Relaxed structures: F-43m AlAs(110) on I-42d AgGaS2(101)

3 cells of AlAs(110) on 2 of AgGaS2(101), with [001] along [010]; the film is strained by +1.2% and −1.8% in the plane and −0.1% along its normal. The learned potential PET-MAD placed the film on the substrate, for up to three pairs of terminations. DFT then relaxed up to 6 Å on each side of the interface, with the rest of the substrate held and the rest of the film rigid, and the same atoms of each slab alone.

The interface (20 Ag, 27 Al, 27 As, 20 Ga and 40 S atoms), relaxed in r2SCAN+rVV10:
134
Lattice="5.7346 0 0 0 11.8003 0 0 0 56" pbc="T T F"
S 4.384 3.413 7.144
S 1.516 9.313 7.144
S 1.589 1.16 7.94
S 4.456 7.06 7.94
Ga 5.394 5.062 8.155
Ga 2.527 10.963 8.155
Ga 2.873 2.864 8.71
Ga 0.005 8.764 8.71
S 1.555 4.713 9.27
S 4.422 10.613 9.27
Ag 0.126 0.816 9.979
Ag 2.994 6.716 9.979
S 4.058 2.475 10.649
S 1.191 8.375 10.649
Ag 5.728 4.291 11.243
Ag 2.861 10.191 11.243
S 1.434 0.329 12.097
S 4.301 6.229 12.097
Ga 2.867 2.046 12.534
Ga 0 7.947 12.534
S 1.651 3.87 13.16
S 4.518 9.77 13.16
Ga 2.867 5.693 13.787
Ga 0 11.593 13.787
S 4.301 1.511 14.223
S 1.434 7.411 14.223
Ag 0 3.44 15.039
Ag 2.867 9.34 15.039
S 4.084 5.263 15.666
S 1.216 11.163 15.666
Ag 2.867 1.186 16.293
Ag 0 7.087 16.293
S 1.434 3.115 17.109
S 4.301 9.015 17.109
Ga 2.867 4.833 17.546
Ga 0 10.733 17.546
S 4.518 0.756 18.172
S 1.651 6.657 18.172
Ga 0 2.58 18.798
Ga 2.867 8.48 18.798
S 4.301 4.298 19.235
S 1.434 10.198 19.235
Ag 2.867 0.326 20.051
Ag 0 6.227 20.051
S 1.216 2.15 20.678
S 4.084 8.05 20.678
Ag 2.867 3.973 21.304
Ag 0 9.873 21.304
S 4.301 0.002 22.121
S 1.434 5.902 22.121
Ga 0 1.72 22.557
Ga 2.867 7.62 22.557
S 4.518 3.543 23.184
S 1.651 9.443 23.184
Ga 0 5.367 23.81
Ga 2.867 11.267 23.81
S 1.434 1.184 24.247
S 4.301 7.085 24.247
Ag 2.867 3.113 25.063
Ag 0 9.014 25.063
S 1.216 4.937 25.69
S 4.084 10.837 25.69
Ag 2.47 7.068 26.162
Ag 0.027 0.865 26.358
S 4.231 2.784 27.114
Ga 5.583 4.558 27.464
S 1.361 8.874 27.496
S 4.699 6.676 27.606
Ga 2.873 10.53 27.623
S 1.583 0.495 28.313
Ga 2.777 2.37 28.837
Ag 2.508 6.2 28.951
S 1.294 4.096 29.119
Ga 4.932 7.846 29.546
S 4.025 9.947 29.612
Ag 1.534 8.776 30.013
Ag 5.727 11.721 30.396
S 4.042 2.026 30.683
S 4.15 6.255 30.933
Ag 5.379 4.058 31.123
As 1.352 0.361 32.531
As 1.432 8.238 32.518
Al 2.855 2.278 32.641
As 1.552 4.297 32.746
Al 2.879 6.298 32.804
Al 2.626 10.246 33.053
Al 0.088 0.395 34.623
As 4.351 2.317 34.609
Al 0.024 8.213 34.589
Al 0.112 4.262 34.662
As 4.38 6.239 34.709
As 4.384 10.214 34.678
As 1.486 0.36 36.646
Al 2.951 2.322 36.636
As 1.474 8.228 36.602
As 1.491 4.28 36.688
Al 2.924 6.255 36.671
Al 2.922 10.192 36.674
Al 0.068 0.355 38.654
As 4.355 2.323 38.654
Al 0.068 4.289 38.654
As 4.355 6.256 38.654
Al 0.068 8.222 38.654
As 4.355 10.19 38.654
As 1.488 0.356 40.656
Al 2.935 2.322 40.657
As 1.488 4.29 40.656
Al 2.935 6.256 40.657
As 1.488 8.223 40.656
Al 2.935 10.189 40.657
Al 0.068 0.355 42.659
As 4.355 2.323 42.659
Al 0.068 4.289 42.659
As 4.355 6.256 42.659
Al 0.068 8.222 42.659
As 4.355 10.19 42.659
Al 2.918 2.324 44.637
Al 2.918 6.258 44.637
Al 2.918 10.191 44.637
As 1.459 0.357 44.679
As 1.459 4.291 44.679
As 1.459 8.224 44.679
As 4.363 2.319 46.636
As 4.363 6.253 46.636
As 4.363 10.186 46.636
Al 0.082 0.352 46.754
Al 0.082 4.286 46.754
Al 0.082 8.219 46.754
Al 2.498 2.322 48.178
Al 2.498 6.255 48.178
Al 2.498 10.188 48.178
As 1.32 0.352 48.872
As 1.32 4.286 48.872
As 1.32 8.219 48.872

The strained slab of F-43m AlAs(110) alone (27 Al and 27 As atoms), relaxed in r2SCAN+rVV10:
54
Lattice="5.7346 0 0 0 11.8003 0 0 0 30.24" pbc="T T F"
As 1.312 0.351 6.896
As 1.312 4.285 6.895
As 1.312 8.219 6.895
Al 2.499 2.318 7.588
Al 2.5 6.252 7.587
Al 2.5 10.185 7.588
Al 0.078 0.352 9.023
Al 0.077 4.285 9.022
Al 0.077 8.219 9.022
As 4.358 2.319 9.131
As 4.358 6.252 9.131
As 4.358 10.186 9.131
As 1.455 0.353 11.093
Al 2.916 2.319 11.135
As 1.454 4.286 11.093
Al 2.916 6.253 11.135
As 1.454 8.219 11.093
Al 2.916 10.186 11.135
Al 0.06 0.352 13.116
As 4.347 2.319 13.116
Al 0.06 4.285 13.116
As 4.347 6.252 13.116
Al 0.06 8.218 13.116
As 4.347 10.186 13.116
As 1.48 0.352 15.118
Al 2.927 2.318 15.119
As 1.48 4.286 15.118
Al 2.927 6.252 15.119
As 1.48 8.219 15.118
Al 2.927 10.185 15.119
Al 0.06 0.352 17.121
As 4.347 2.319 17.121
Al 0.06 4.285 17.121
As 4.347 6.252 17.121
Al 0.06 8.218 17.121
As 4.347 10.186 17.121
As 1.451 0.353 19.141
Al 2.91 2.32 19.099
As 1.451 4.287 19.141
Al 2.91 6.254 19.099
As 1.451 8.22 19.141
Al 2.91 10.187 19.099
As 4.355 2.315 21.098
As 4.355 6.249 21.098
As 4.355 10.182 21.098
Al 0.074 0.349 21.216
Al 0.074 4.282 21.216
Al 0.074 8.216 21.216
Al 2.49 2.318 22.64
Al 2.49 6.251 22.64
Al 2.49 10.184 22.64
As 1.312 0.349 23.334
As 1.312 4.282 23.334
As 1.312 8.216 23.334

The interface (20 Ag, 27 Al, 27 As, 20 Ga and 40 S atoms), relaxed in r2SCAN+rVV10:
134
Lattice="5.7346 0 0 0 11.8003 0 0 0 56" pbc="T T F"
S 0.87 5.686 7.09
S 3.737 11.586 7.09
Ag 2.686 4.28 7.55
Ag 5.554 10.181 7.55
Ag 5.454 1.109 8.334
Ag 2.586 7.009 8.334
S 4.417 3.369 8.864
S 1.55 9.27 8.864
Ga 0.081 5.209 9.128
Ga 2.948 11.109 9.128
S 1.679 1.091 9.855
S 4.546 6.991 9.855
Ga 2.863 2.936 10.508
Ga 5.731 8.836 10.508
S 1.426 4.65 10.924
S 4.293 10.55 10.924
Ag 0.019 0.664 11.729
Ag 2.886 6.564 11.729
S 4.084 2.476 12.372
S 1.216 8.376 12.372
Ag 0 4.3 12.998
Ag 2.867 10.2 12.998
S 1.434 0.329 13.815
S 4.301 6.229 13.815
Ga 2.867 2.046 14.251
Ga 0 7.947 14.251
S 1.651 3.87 14.878
S 4.518 9.77 14.878
Ga 2.867 5.693 15.504
Ga 0 11.593 15.504
S 4.301 1.511 15.941
S 1.434 7.411 15.941
Ag 0 3.44 16.757
Ag 2.867 9.34 16.757
S 4.084 5.263 17.384
S 1.216 11.163 17.384
Ag 2.867 1.186 18.01
Ag 0 7.087 18.01
S 1.434 3.115 18.826
S 4.301 9.015 18.826
Ga 2.867 4.833 19.263
Ga 0 10.733 19.263
S 4.518 0.756 19.89
S 1.651 6.657 19.89
Ga 0 2.58 20.516
Ga 2.867 8.48 20.516
S 4.301 4.298 20.953
S 1.434 10.198 20.953
Ag 2.867 0.326 21.769
Ag 0 6.227 21.769
S 1.216 2.15 22.395
S 4.084 8.05 22.395
Ag 2.867 3.973 23.022
Ag 0 9.873 23.022
S 4.301 0.002 23.838
S 1.434 5.902 23.838
Ga 0 1.72 24.275
Ga 2.867 7.62 24.275
S 4.518 3.543 24.901
S 1.651 9.443 24.901
Ga 0 5.367 25.528
Ga 2.867 11.267 25.528
S 1.43 1.192 25.946
S 4.215 6.993 26.019
Ag 5.642 8.933 26.639
Ag 2.811 3.143 26.763
S 4.124 10.801 27.355
S 1.23 5.045 27.453
Ag 5.492 1.03 27.91
Ag 2.967 6.781 28.28
S 1.396 8.746 28.697
S 4.243 2.957 28.864
Ga 2.744 10.576 29.16
Ga 0.066 4.485 29.321
S 1.726 0.689 29.511
S 4.588 6.29 30.225
Ga 0.096 8.313 30.457
Ga 3.133 2.016 30.731
S 3.946 9.613 30.864
S 1.653 4.054 30.968
As 0.634 0.138 32.628
Al 4.829 6.095 32.614
Al 4.651 1.814 32.724
As 0.27 3.944 32.787
As 0.465 8.072 32.828
Al 4.852 10.139 32.923
As 3.323 6 34.576
Al 1.752 0.176 34.741
Al 1.867 4.041 34.709
Al 1.981 8.027 34.726
As 3.294 2.089 34.753
As 3.281 10.052 34.77
Al 4.721 2.108 36.725
As 0.438 4.078 36.701
Al 4.72 6.036 36.663
As 0.458 7.992 36.675
Al 4.738 9.973 36.725
As 0.417 0.147 36.772
Al 1.862 0.138 38.711
As 3.309 2.105 38.711
Al 1.862 4.071 38.711
As 3.309 6.038 38.711
Al 1.862 8.005 38.711
As 3.309 9.972 38.711
As 0.442 0.138 40.713
Al 4.729 2.104 40.713
As 0.442 4.072 40.713
Al 4.729 6.038 40.713
As 0.442 8.005 40.713
Al 4.729 9.971 40.713
Al 1.862 0.138 42.716
As 3.309 2.105 42.716
Al 1.862 4.071 42.716
As 3.309 6.038 42.716
Al 1.862 8.005 42.716
As 3.309 9.972 42.716
As 0.471 0.14 44.736
Al 4.746 2.106 44.694
As 0.471 4.073 44.736
Al 4.746 6.04 44.694
As 0.471 8.007 44.736
Al 4.746 9.973 44.694
As 3.301 2.102 46.693
As 3.301 6.035 46.693
As 3.301 9.968 46.693
Al 1.847 0.135 46.811
Al 1.847 4.068 46.811
Al 1.847 8.002 46.811
Al 5.166 2.104 48.235
Al 5.166 6.037 48.235
Al 5.166 9.971 48.235
As 0.609 0.135 48.929
As 0.609 4.068 48.929
As 0.609 8.002 48.929
